Relaxed structures: amorphous Al50Si50 oxynitride with 11% N

A learned potential made each cell by melting and quenching, and DFT then relaxed it at 0 K.

A cell of the glass, with its volume free (Al19N7O56Si19), relaxed in r2SCAN+rVV10:
101
Lattice="10.8008 0 0 0 10.8008 0 0 0 10.8008" pbc="T T T"
O 2.165 9.704 0.147
O 7.042 2.649 0.196
Al 1.153 0.884 0.281
O 10.797 8.257 0.368
O 4.677 8.961 0.576
Al 10.008 3.238 0.884
N 3.647 4.273 0.94
O 5.915 5.858 0.857
O 0.793 2.539 1.006
O 6.757 0.235 1.231
Al 7.689 9.579 1.183
Al 2.516 2.96 1.284
Si 1.08 9.074 1.253
Si 7.334 1.687 1.446
Al 5.4 7.636 1.425
O 9.098 1.622 1.452
O 9.985 4.669 1.85
Si 4.623 5.225 1.902
N 0.673 10.722 1.899
O 6.893 8.262 2.113
O 4.231 6.743 2.322
O 1.84 8.121 2.269
Si 9.831 0.423 2.423
O 8.952 9.916 2.352
O 7.044 2.329 2.871
O 2.478 2.276 2.988
O 5.136 4.431 3.196
Si 9.706 5.198 3.328
O 9.009 6.688 3.439
Al 1.263 0.931 3.58
N 10.271 1.272 3.821
Al 7.44 7.891 3.8
Al 6.002 3.148 3.95
Si 2.12 7.995 3.897
O 9.029 3.872 4.086
O 3.293 9.051 4.277
O 0.087 5.517 4.424
O 2.531 6.539 4.429
O 6.591 6.516 4.448
O 4.756 2.08 4.532
Si 3.217 2.381 4.513
O 0.683 8.455 4.489
Si 9.668 2.523 4.779
Al 10.069 7.516 4.813
O 6.271 9.115 4.818
O 8.665 8.613 4.947
N 2.176 1.183 5.176
O 2.774 3.749 5.408
O 6.586 3.996 5.442
Al 4.616 9.138 5.358
O 0.089 3.1 5.699
Al 3.056 5.539 5.669
Si 6.216 5.622 5.675
O 8.482 2.2 5.869
Al 10.476 5.008 6.107
Al 7.534 9.262 6.117
O 4.697 5.706 6.182
O 10.008 6.762 6.414
O 3.947 10.454 6.583
O 7.288 0.071 6.656
Si 2.493 0.458 6.684
Al 1.599 2.996 6.667
Al 7.698 3.777 6.874
O 4.908 8.209 6.871
O 7.092 5.786 7.037
Si 8.23 1.211 7.237
O 1.01 4.637 7.232
O 9.167 4.629 7.19
O 1.294 10.309 7.209
O 2.681 6.315 7.325
O 9.662 0.511 7.571
Al 8.696 6.473 7.613
O 7.906 8.285 7.627
N 2.523 1.796 7.767
Al 4.29 6.874 7.892
Al 4.68 9.627 8.007
N 7.584 2.463 8.187
Si 0.068 10.497 8.293
Si 1.687 5.567 8.424
O 10.528 8.975 8.648
O 6.174 9.773 8.821
O 3.67 8.417 8.982
Si 3.428 1.633 9.239
N 4.767 5.712 9.184
Si 7.336 8.728 9.15
O 4.527 2.764 9.337
O 2.248 4.405 9.338
O 1.013 6.736 9.269
O 9.272 6.781 9.266
O 3.878 10.796 9.316
O 0.397 0.526 9.62
O 7.303 4.764 9.585
Si 10.531 7.693 9.629
Si 7.848 3.224 9.687
O 6.686 7.391 9.82
Al 3.891 4.315 9.903
Si 6.201 5.867 9.986
O 9.403 3.295 10.099
O 8.246 9.31 10.347
Si 3.622 9.393 10.286
O 2.75 1.636 10.79

A cell of the glass, with its volume free (Al19N7O56Si19), relaxed in r2SCAN+rVV10:
101
Lattice="10.8133 0 0 0 10.8133 0 0 0 10.8133" pbc="T T T"
Si 0.2 0.961 0.027
O 6.808 0.296 0.219
O 2.935 3.325 0.254
Al 1.171 3.831 0.363
O 8.129 3.551 0.512
O 1.408 7.572 0.465
Si 8.308 8.188 0.553
O 9.575 7.258 0.842
N 1.106 10.52 0.836
Si 8.255 0.262 0.884
N 0.029 2.453 0.919
O 3.399 5.972 1.004
O 6.85 7.752 1.077
Al 4.301 4.498 1.204
O 5.929 5.305 1.256
O 8.604 9.579 1.329
Si 9.223 2.789 1.418
Si 1.931 6.343 1.484
N 0.955 5.029 1.745
N 8.401 1.421 2.133
Si 6.296 6.656 2.096
Al 2.009 10.629 2.432
O 3.147 1.182 2.589
O 4.226 3.625 2.696
O 9.413 3.917 2.692
O 5.072 7.233 2.896
N 7.61 6.01 2.966
O 2.012 7.223 2.964
O 3.432 9.626 3.149
Al 0.411 4.142 3.305
Si 3.257 2.606 3.43
O 5.985 0.68 3.476
Si 7.364 1.535 3.534
Si 8.037 4.463 3.468
Al 3.672 7.91 3.569
O 7.074 3.209 3.664
O 10.087 7.085 3.714
O 0.829 10.419 3.667
O 1.845 3.214 3.842
Al 4.333 0.265 3.89
Si 8.553 6.789 4.152
Si 0.834 6.937 4.167
O 1.053 5.437 4.643
O 3.781 1.823 4.794
O 7.727 7.933 4.825
O 8.147 1.228 4.896
O 10.546 3.375 4.867
O 8.645 5.205 4.919
Si 0.432 9.675 5.002
O 1.083 8.181 5.14
O 3.676 7.279 5.172
O 9.737 9.7 5.432
O 4.164 10.253 5.62
Al 1.345 3.819 5.705
Al 9.508 4.085 6.035
Al 8.801 0.165 6.068
O 3.192 4.061 6.105
O 1.287 10.397 6.236
Al 7.26 8.299 6.446
Al 3.443 2.078 6.607
O 1.592 2.309 6.626
O 7.343 10.103 6.641
Si 4.103 7.553 6.679
Si 2.85 10.076 6.666
O 5.367 1.536 6.767
O 5.526 8.353 6.757
Al 5.614 10.505 6.848
O 8.284 3.161 6.851
O 5.725 4.266 6.986
Al 6.576 2.776 7.114
O 0.081 4.601 7.052
Si 4.193 4.626 7.245
O 3.024 8.615 7.322
O 9.835 0.96 7.353
O 8.001 7.072 7.354
Al 0.933 1.015 7.629
O 4.014 6.19 7.577
N 2.948 0.537 7.735
Al 8.926 2.178 8.302
O 3.724 3.428 8.385
O 5.409 10.339 8.616
O 7.18 1.911 8.657
Si 10.649 4.729 8.717
Si 8.304 6.719 8.883
O 9.769 3.418 9.071
N 9.92 6.2 9.053
Al 3.748 10.668 9.21
O 0.868 1.189 9.382
O 7.256 5.645 9.486
Al 6.17 0.801 9.572
O 1.171 4.618 9.61
O 0.375 8.886 9.556
O 8.203 8.17 9.722
Si 3.998 2.934 9.914
O 4.44 1.369 9.954
O 3.05 9.441 10.162
Al 10.629 7.348 10.252
O 9.381 0.665 10.539
O 5.282 3.723 10.498
Si 1.532 9.214 10.625
Al 6.871 4.553 10.727

A cell of the glass, with its volume free (Al19N7O56Si19), relaxed in r2SCAN+rVV10:
101
Lattice="11.1968 0 0 0 11.1968 0 0 0 11.1968" pbc="T T T"
Al 10.179 3.58 0.039
Al 4.437 9.376 0.082
O 0.557 10.852 0.133
O 0.064 4.861 0.262
Si 1.293 9.304 0.294
O 4.679 7.721 0.583
O 4.356 3.035 0.693
Al 3.954 1.328 0.813
Si 0.73 1.248 0.89
Al 3.831 6.219 0.921
O 4.719 10.738 1.073
O 2.245 1.371 1.183
O 9.26 3.099 1.438
O 1.954 9.226 1.735
O 11.119 1.47 2.343
O 3.508 5.76 2.514
O 4.574 1.337 2.609
Si 9.655 2.34 2.75
Al 5.168 10.848 2.795
O 8.729 1.129 3.216
Al 2.117 9.976 3.287
O 2.937 3.315 3.543
O 4.143 9.586 3.579
O 0.271 10.252 3.618
O 6.673 10.752 3.553
N 2.342 0.546 3.77
Si 3.485 1.77 3.768
Si 3.439 4.833 3.796
Al 0.613 0.75 3.928
O 10.15 3.311 3.951
Si 8.058 0.005 4.208
O 10.803 7.84 4.224
O 9.001 9.873 4.295
O 2.174 8.607 4.539
Si 10.491 9.375 4.631
O 4.786 4.827 4.67
O 2.227 5.654 4.717
Al 1.096 7.241 4.83
O 4.374 1.759 5.105
Si 3.689 9.045 5.077
O 11.074 1.349 5.334
Si 10.746 2.914 5.437
O 7.971 0.665 5.66
O 0.972 3.685 5.702
O 7.248 4.124 5.655
O 4.116 7.691 5.836
Si 5.753 4.577 5.965
O 3.608 10.31 6.017
Si 1.572 5.073 6.192
O 10.973 9.702 6.151
Al 4.286 0.664 6.388
N 0.719 6.501 6.468
O 9.86 3.339 6.646
O 5.764 5.973 6.812
O 5.139 3.5 6.984
Al 8.28 3.824 7.019
Al 7.378 0.806 7.231
Si 5.024 7.328 7.171
O 5.706 0.316 7.314
O 2.621 4.725 7.4
O 5.966 8.588 7.373
O 3.376 1.588 7.701
Al 0.253 10.191 7.739
Al 3.709 3.33 7.831
Si 0.527 7.318 7.907
O 7.801 2.339 8.001
O 8.459 5.242 8.001
O 1.501 8.688 7.973
O 10.375 8.1 8.437
Al 5.817 9.989 8.373
O 7.567 10.603 8.433
O 3.88 10.277 8.514
N 1.432 0.169 8.745
N 4.042 7.146 8.677
Al 3.041 8.755 8.843
Si 3.069 0.484 8.927
N 10.174 11.037 8.86
O 1.084 6.254 9.035
Al 2.876 5.697 9.171
O 3.694 4.058 9.451
Si 8.335 5.575 9.542
Si 8.684 10.783 9.612
Si 0.155 0.63 9.744
Al 7.707 2.514 9.773
O 7.004 6.402 9.844
O 6.148 3.183 9.978
O 5.604 9.096 9.968
Si 9.948 8.12 10.071
O 8.72 4.013 10.21
O 9.477 6.565 10.222
Al 5.516 7.182 10.185
O 3.756 0.985 10.252
O 8.202 0.928 10.41
O 8.87 9.307 10.369
O 2.707 9.226 10.557
Si 4.883 3.851 10.656
N 11.149 1.984 10.764
Al 0.729 6.288 10.867
O 2.509 6.133 10.96
N 0.201 8.118 10.996
O 5.027 5.429 11.073
